Relaxed structures from a DFT study of SiH2N(CH3)2 adsorbed on Si-terminated PtSi(011) (axes b < a < c)

They can include metastable forms and reference structures, such as a clean host or a free molecule. Learned potentials proposed many of the starting structures, and made any amorphous part.

A slab (C2H8NPt48Si49), relaxed in rev-vdW-DF2 with the first 48 atoms held:
108
Lattice="13.2958 0 0 -5.9615 11.8844 0 0 0 25" pbc="T T F"
Si 6.135 1.099 6
Si 12.101 1.52 6
Si 1.321 4.07 6
Si 7.286 4.491 6
Si -3.494 7.041 6
Si 2.472 7.462 6
Si 4.988 10.012 6
Si -2.342 10.433 6
Pt 3.877 0.831 6.859
Pt 8.06 2.352 6.859
Pt -0.938 3.802 6.859
Pt 3.245 5.323 6.859
Pt 7.544 6.773 6.859
Pt -1.569 8.294 6.859
Pt 2.729 9.744 6.859
Pt 6.912 11.265 6.859
Pt 10.164 0.376 7.21
Pt 1.167 1.826 7.21
Pt 5.35 3.347 7.21
Pt 9.648 4.797 7.21
Pt 0.535 6.318 7.21
Pt 4.834 7.768 7.21
Pt -4.279 9.289 7.21
Pt 0.019 10.739 7.21
Si 7.906 0.108 8.069
Si 10.422 2.658 8.069
Si 3.091 3.079 8.069
Si 5.607 5.629 8.069
Si -1.723 6.051 8.069
Si 0.793 8.601 8.069
Si 6.758 9.022 8.069
Si -4.021 11.572 8.069
Si 4.608 0.151 9.099
Si 7.124 2.701 9.099
Si -0.206 3.122 9.099
Si 2.31 5.672 9.099
Si 8.275 6.093 9.099
Si -2.505 8.643 9.099
Si 3.461 9.065 9.099
Si 5.977 11.615 9.099
Pt 0.567 0.984 9.958
Pt 4.866 2.433 9.958
Pt 9.049 3.955 9.958
Pt 0.051 5.405 9.958
Pt 4.234 6.926 9.958
Pt 8.533 8.376 9.958
Pt -0.58 9.897 9.958
Pt 3.719 11.347 9.958
Pt 6.948 0.467 10.262
Pt 11.178 1.972 10.266
Pt 2.13 3.434 10.265
Pt 6.385 4.933 10.253
Pt -2.679 6.414 10.265
Pt 1.54 7.915 10.26
Pt 5.799 9.378 10.291
Pt -3.268 10.885 10.267
Si 4.123 4.635 11.02
Si 2.837 1.291 11.136
Si 8.948 1.631 11.118
Si -1.979 4.271 11.127
Si 6.524 7.241 11.123
Si -0.693 7.587 11.118
Si 1.696 10.213 11.129
Si 7.796 10.555 11.129
Si -0.432 1.207 12.303
Si 5.553 1.616 12.282
Si 8.059 4.195 12.27
Si 0.661 4.608 12.269
Si 3.21 7.176 12.278
Si 9.194 7.606 12.292
Si -1.582 10.158 12.299
Si 4.387 10.538 12.3
Pt 10.537 0.974 13.039
Pt 5.717 3.947 12.967
Pt 10.013 5.407 13.046
Pt 0.884 6.928 13.035
Pt 1.522 2.415 13.098
Pt 2.958 4.868 13.063
Pt 5.179 8.324 13.129
Pt -3.891 9.92 13.051
Pt 0.395 11.341 13.075
Pt 7.844 1.9 13.199
Pt -1.253 3.393 13.213
Pt 7.257 6.381 13.214
Pt -1.807 7.851 13.197
Pt 2.425 9.343 13.216
Pt 6.676 10.782 13.207
Pt 3.584 0.475 13.271
Si 3.816 2.824 14.032
Si 4.963 6.029 14.076
Si 1.273 0.153 14.191
Si 9.772 3.143 14.179
Si -1.016 5.694 14.172
Si 7.502 8.658 14.188
Si 0.137 9.071 14.173
Si 2.684 11.635 14.18
H 6.2 3.031 15.872
N 4.073 3.225 15.907
Si 4.141 5.136 16.085
H 5.312 1.516 16.201
H 1.981 3.088 16.303
C 5.343 2.597 16.405
H 2.742 5.484 16.465
H 2.912 1.594 16.63
C 2.922 2.692 16.706
H 4.998 5.224 17.313
H 5.442 2.773 17.485
H 3.035 2.985 17.76

A slab (C2H8NPt48Si49), relaxed in rev-vdW-DF2 with the first 48 atoms held:
108
Lattice="13.2958 0 0 -5.9615 11.8844 0 0 0 25" pbc="T T F"
Si 6.135 1.099 6
Si 12.101 1.52 6
Si 1.321 4.07 6
Si 7.286 4.491 6
Si -3.494 7.041 6
Si 2.472 7.462 6
Si 4.988 10.012 6
Si -2.342 10.433 6
Pt 3.877 0.831 6.859
Pt 8.06 2.352 6.859
Pt -0.938 3.802 6.859
Pt 3.245 5.323 6.859
Pt 7.544 6.773 6.859
Pt -1.569 8.294 6.859
Pt 2.729 9.744 6.859
Pt 6.912 11.265 6.859
Pt 10.164 0.376 7.21
Pt 1.167 1.826 7.21
Pt 5.35 3.347 7.21
Pt 9.648 4.797 7.21
Pt 0.535 6.318 7.21
Pt 4.834 7.768 7.21
Pt -4.279 9.289 7.21
Pt 0.019 10.739 7.21
Si 7.906 0.108 8.069
Si 10.422 2.658 8.069
Si 3.091 3.079 8.069
Si 5.607 5.629 8.069
Si -1.723 6.051 8.069
Si 0.793 8.601 8.069
Si 6.758 9.022 8.069
Si -4.021 11.572 8.069
Si 4.608 0.151 9.099
Si 7.124 2.701 9.099
Si -0.206 3.122 9.099
Si 2.31 5.672 9.099
Si 8.275 6.093 9.099
Si -2.505 8.643 9.099
Si 3.461 9.065 9.099
Si 5.977 11.615 9.099
Pt 0.567 0.984 9.958
Pt 4.866 2.433 9.958
Pt 9.049 3.955 9.958
Pt 0.051 5.405 9.958
Pt 4.234 6.926 9.958
Pt 8.533 8.376 9.958
Pt -0.58 9.897 9.958
Pt 3.719 11.347 9.958
Pt 6.94 0.492 10.251
Pt 11.172 1.957 10.29
Pt 2.139 3.447 10.267
Pt 6.36 4.938 10.266
Pt -2.674 6.413 10.264
Pt 1.541 7.899 10.266
Pt 5.81 9.381 10.261
Pt -3.269 10.879 10.259
Si 1.713 10.217 11.024
Si 2.833 1.3 11.12
Si 8.936 1.655 11.117
Si -1.97 4.269 11.128
Si 4.131 4.606 11.125
Si 6.521 7.237 11.117
Si -0.694 7.576 11.141
Si 7.798 10.551 11.131
Si -0.465 1.222 12.303
Si 5.517 1.669 12.274
Si 8.061 4.209 12.29
Si 0.696 4.616 12.299
Si 3.238 7.128 12.265
Si 9.212 7.603 12.298
Si -1.598 10.139 12.304
Si 4.411 10.539 12.269
Pt 1.528 2.433 13.037
Pt 10.037 5.43 13.044
Pt 5.213 8.354 13.033
Pt 0.392 11.365 12.957
Pt 5.729 3.958 13.055
Pt 0.899 6.902 13.098
Pt 2.437 9.31 13.086
Pt -3.908 9.901 13.068
Pt 3.567 0.437 13.202
Pt 10.494 0.925 13.151
Pt 7.837 1.93 13.207
Pt -1.267 3.376 13.212
Pt 3.018 4.869 13.206
Pt 7.251 6.37 13.201
Pt 6.689 10.815 13.22
Pt -1.767 7.872 13.269
Si 2.563 11.58 14.025
Si 0.219 9.121 14.109
Si 1.288 0.191 14.171
Si 3.81 2.721 14.173
Si 9.76 3.176 14.186
Si -1.001 5.676 14.18
Si 4.967 6.108 14.174
Si 7.477 8.653 14.176
H 3.499 9.406 15.884
N 2.331 11.197 15.906
Si 0.67 10.247 16.108
H 4.424 10.904 16.189
H 7.436 1.227 16.304
C 3.484 10.373 16.405
H -0.27 11.338 16.493
H 9.197 1.108 16.607
C 8.233 0.584 16.698
H 1.001 9.45 17.335
H 3.382 10.215 17.487
H 8.04 0.353 17.756

A slab (C2H8NPt48Si49), relaxed in rev-vdW-DF2 with the first 48 atoms held:
108
Lattice="13.2958 0 0 -5.9615 11.8844 0 0 0 25" pbc="T T F"
Si 6.135 1.099 6
Si 12.101 1.52 6
Si 1.321 4.07 6
Si 7.286 4.491 6
Si -3.494 7.041 6
Si 2.472 7.462 6
Si 4.988 10.012 6
Si -2.342 10.433 6
Pt 3.877 0.831 6.859
Pt 8.06 2.352 6.859
Pt -0.938 3.802 6.859
Pt 3.245 5.323 6.859
Pt 7.544 6.773 6.859
Pt -1.569 8.294 6.859
Pt 2.729 9.744 6.859
Pt 6.912 11.265 6.859
Pt 10.164 0.376 7.21
Pt 1.167 1.826 7.21
Pt 5.35 3.347 7.21
Pt 9.648 4.797 7.21
Pt 0.535 6.318 7.21
Pt 4.834 7.768 7.21
Pt -4.279 9.289 7.21
Pt 0.019 10.739 7.21
Si 7.906 0.108 8.069
Si 10.422 2.658 8.069
Si 3.091 3.079 8.069
Si 5.607 5.629 8.069
Si -1.723 6.051 8.069
Si 0.793 8.601 8.069
Si 6.758 9.022 8.069
Si -4.021 11.572 8.069
Si 4.608 0.151 9.099
Si 7.124 2.701 9.099
Si -0.206 3.122 9.099
Si 2.31 5.672 9.099
Si 8.275 6.093 9.099
Si -2.505 8.643 9.099
Si 3.461 9.065 9.099
Si 5.977 11.615 9.099
Pt 0.567 0.984 9.958
Pt 4.866 2.433 9.958
Pt 9.049 3.955 9.958
Pt 0.051 5.405 9.958
Pt 4.234 6.926 9.958
Pt 8.533 8.376 9.958
Pt -0.58 9.897 9.958
Pt 3.719 11.347 9.958
Pt 5.807 9.385 10.248
Pt 6.957 0.466 10.271
Pt 11.175 1.968 10.273
Pt 2.139 3.444 10.264
Pt 6.36 4.942 10.264
Pt -2.681 6.413 10.252
Pt 1.541 7.904 10.255
Pt -3.262 10.886 10.265
Si 2.839 1.303 11.127
Si 8.927 1.665 11.107
Si -1.972 4.276 11.124
Si 4.128 4.612 11.123
Si 6.52 7.241 11.119
Si -0.698 7.59 11.117
Si 1.712 10.194 11.147
Si 7.799 10.554 11.118
Si -0.44 1.224 12.284
Si 5.529 1.654 12.279
Si 8.052 4.223 12.279
Si 0.708 4.613 12.291
Si 3.211 7.166 12.293
Si 9.193 7.602 12.296
Si -1.584 10.157 12.28
Si 4.388 10.541 12.269
Pt 10.511 0.965 13.043
Pt 1.536 2.429 13.044
Pt 5.727 3.958 13.047
Pt 10.032 5.419 13.037
Pt 0.89 6.936 13.017
Pt 5.215 8.361 12.982
Pt -3.912 9.914 13.042
Pt 0.395 11.364 13.055
Pt 3.579 0.443 13.21
Pt 7.833 1.96 13.216
Pt -1.253 3.386 13.205
Pt 3.007 4.868 13.195
Pt 7.244 6.377 13.212
Pt -1.805 7.863 13.197
Pt 6.683 10.817 13.2
Pt 2.436 9.357 13.39
Si 2.644 11.714 14.064
Si 1.292 0.179 14.173
Si 3.817 2.733 14.175
Si 9.769 3.187 14.18
Si -1.001 5.696 14.15
Si 4.955 6.104 14.153
Si 7.482 8.672 14.172
Si 0.068 9.126 14.206
Si 2.998 9.422 15.706
N 2.868 11.331 15.925
H 4.973 11.661 15.984
H 4.398 9.188 16.171
H 0.754 11.297 16.238
C 10.037 0.058 16.549
H 9.94 1.154 16.542
H 7.516 0.954 16.662
C 1.651 11.742 16.691
H 2.074 8.935 16.78
H 4.163 11.583 17.586
H 1.748 11.394 17.729

A slab (C2H8NPt48Si49), relaxed in rev-vdW-DF2 with the first 48 atoms held:
108
Lattice="13.2958 0 0 -5.9615 11.8844 0 0 0 25" pbc="T T F"
Si 6.135 1.099 6
Si 12.101 1.52 6
Si 1.321 4.07 6
Si 7.286 4.491 6
Si -3.494 7.041 6
Si 2.472 7.462 6
Si 4.988 10.012 6
Si -2.342 10.433 6
Pt 3.877 0.831 6.859
Pt 8.06 2.352 6.859
Pt -0.938 3.802 6.859
Pt 3.245 5.323 6.859
Pt 7.544 6.773 6.859
Pt -1.569 8.294 6.859
Pt 2.729 9.744 6.859
Pt 6.912 11.265 6.859
Pt 10.164 0.376 7.21
Pt 1.167 1.826 7.21
Pt 5.35 3.347 7.21
Pt 9.648 4.797 7.21
Pt 0.535 6.318 7.21
Pt 4.834 7.768 7.21
Pt -4.279 9.289 7.21
Pt 0.019 10.739 7.21
Si 7.906 0.108 8.069
Si 10.422 2.658 8.069
Si 3.091 3.079 8.069
Si 5.607 5.629 8.069
Si -1.723 6.051 8.069
Si 0.793 8.601 8.069
Si 6.758 9.022 8.069
Si -4.021 11.572 8.069
Si 4.608 0.151 9.099
Si 7.124 2.701 9.099
Si -0.206 3.122 9.099
Si 2.31 5.672 9.099
Si 8.275 6.093 9.099
Si -2.505 8.643 9.099
Si 3.461 9.065 9.099
Si 5.977 11.615 9.099
Pt 0.567 0.984 9.958
Pt 4.866 2.433 9.958
Pt 9.049 3.955 9.958
Pt 0.051 5.405 9.958
Pt 4.234 6.926 9.958
Pt 8.533 8.376 9.958
Pt -0.58 9.897 9.958
Pt 3.719 11.347 9.958
Pt 5.805 9.388 10.241
Pt 6.958 0.467 10.261
Pt 11.169 1.974 10.277
Pt 2.133 3.444 10.258
Pt 6.373 4.941 10.289
Pt -2.684 6.414 10.253
Pt 1.534 7.92 10.274
Pt -3.265 10.888 10.262
Si 2.841 1.305 11.12
Si 8.929 1.649 11.124
Si -1.993 4.279 11.133
Si 4.138 4.594 11.086
Si 6.549 7.248 11.111
Si -0.71 7.597 11.121
Si 7.791 10.562 11.109
Si 1.708 10.211 11.205
Si 3.154 7.2 12.225
Si -0.469 1.242 12.293
Si 5.511 1.682 12.306
Si 8.002 4.236 12.301
Si 0.665 4.619 12.277
Si 9.181 7.61 12.302
Si -1.581 10.159 12.284
Si 4.334 10.588 12.282
Pt 5.185 8.392 12.935
Pt 1.516 2.443 13.022
Pt 9.992 5.429 13.043
Pt 0.865 6.927 13.021
Pt -3.916 9.928 13.031
Pt 0.409 11.356 13.049
Pt 10.494 1.001 13.056
Pt 2.985 4.874 13.133
Pt 3.567 0.442 13.2
Pt 7.799 1.958 13.199
Pt -1.277 3.408 13.215
Pt 5.676 3.987 13.153
Pt -1.812 7.873 13.209
Pt 6.661 10.83 13.175
Pt 7.22 6.417 13.254
Pt 2.454 9.313 13.482
Si 4.871 6.199 14.006
Si 7.493 8.714 14.149
Si 1.274 0.191 14.166
Si 3.773 2.719 14.168
Si 9.745 3.188 14.207
Si -1.031 5.707 14.167
Si 0.085 9.138 14.228
Si 2.65 11.722 14.195
Si 3.468 8.594 15.532
H 2.309 5.864 15.697
N 4.233 6.799 15.725
H 4.619 9.408 16.023
C 3.211 5.88 16.323
H 6.17 7.525 16.279
H 3.621 4.861 16.391
C 5.381 6.88 16.686
H 2.529 8.468 16.7
H 5.788 5.871 16.853
H 2.951 6.244 17.327
H 5.025 7.298 17.639

A slab (C2H8NPt48Si49), relaxed in rev-vdW-DF2 with the first 48 atoms held:
108
Lattice="13.2958 0 0 -5.9615 11.8844 0 0 0 25" pbc="T T F"
Si 6.135 1.099 6
Si 12.101 1.52 6
Si 1.321 4.07 6
Si 7.286 4.491 6
Si -3.494 7.041 6
Si 2.472 7.462 6
Si 4.988 10.012 6
Si -2.342 10.433 6
Pt 3.877 0.831 6.859
Pt 8.06 2.352 6.859
Pt -0.938 3.802 6.859
Pt 3.245 5.323 6.859
Pt 7.544 6.773 6.859
Pt -1.569 8.294 6.859
Pt 2.729 9.744 6.859
Pt 6.912 11.265 6.859
Pt 10.164 0.376 7.21
Pt 1.167 1.826 7.21
Pt 5.35 3.347 7.21
Pt 9.648 4.797 7.21
Pt 0.535 6.318 7.21
Pt 4.834 7.768 7.21
Pt -4.279 9.289 7.21
Pt 0.019 10.739 7.21
Si 7.906 0.108 8.069
Si 10.422 2.658 8.069
Si 3.091 3.079 8.069
Si 5.607 5.629 8.069
Si -1.723 6.051 8.069
Si 0.793 8.601 8.069
Si 6.758 9.022 8.069
Si -4.021 11.572 8.069
Si 4.608 0.151 9.099
Si 7.124 2.701 9.099
Si -0.206 3.122 9.099
Si 2.31 5.672 9.099
Si 8.275 6.093 9.099
Si -2.505 8.643 9.099
Si 3.461 9.065 9.099
Si 5.977 11.615 9.099
Pt 0.567 0.984 9.958
Pt 4.866 2.433 9.958
Pt 9.049 3.955 9.958
Pt 0.051 5.405 9.958
Pt 4.234 6.926 9.958
Pt 8.533 8.376 9.958
Pt -0.58 9.897 9.958
Pt 3.719 11.347 9.958
Pt 6.957 0.465 10.263
Pt 11.178 1.97 10.264
Pt 2.134 3.443 10.27
Pt 6.349 4.941 10.269
Pt -2.669 6.417 10.268
Pt 1.552 7.908 10.263
Pt 5.804 9.386 10.26
Pt -3.266 10.876 10.251
Si 2.863 1.286 11.091
Si 8.951 1.634 11.128
Si -1.968 4.27 11.125
Si 6.515 7.244 11.109
Si -0.674 7.579 11.125
Si 1.702 10.208 11.125
Si 7.799 10.548 11.12
Si 4.093 4.656 11.152
Si -0.433 1.202 12.291
Si 5.587 1.611 12.257
Si 8.065 4.184 12.283
Si 0.731 4.601 12.27
Si 3.247 7.165 12.292
Si 9.223 7.587 12.285
Si -1.551 10.125 12.29
Si 4.389 10.56 12.294
Pt 10.544 0.983 13.05
Pt 1.564 2.406 13.024
Pt 5.712 3.933 13.017
Pt 10.046 5.397 13.042
Pt 0.924 6.906 13.037
Pt 5.233 8.371 13.031
Pt -3.873 9.893 13.02
Pt 0.412 11.335 13.071
Pt 3.601 0.428 13.21
Pt 7.856 1.901 13.22
Pt -1.211 3.383 13.197
Pt 7.277 6.355 13.17
Pt -1.77 7.833 13.208
Pt 2.439 9.337 13.205
Pt 6.695 10.793 13.201
Pt 3.003 4.91 13.403
Si 3.859 2.7 14.035
Si 1.295 0.138 14.13
Si 9.805 3.151 14.173
Si -0.992 5.672 14.171
Si 5.039 6.176 14.157
Si 7.52 8.661 14.192
Si 0.165 9.073 14.178
Si 2.692 11.625 14.188
Si 2.598 4.522 15.718
N 3.724 2.976 15.936
H 5.533 4.109 16.035
H 1.276 4.008 16.184
H 2.087 1.657 16.277
H 5.694 2.391 16.495
H 3.698 0.966 16.637
C 5.046 3.279 16.561
C 3.077 1.874 16.697
H 3.142 5.437 16.77
H 4.891 3.552 17.614
H 2.965 2.181 17.748
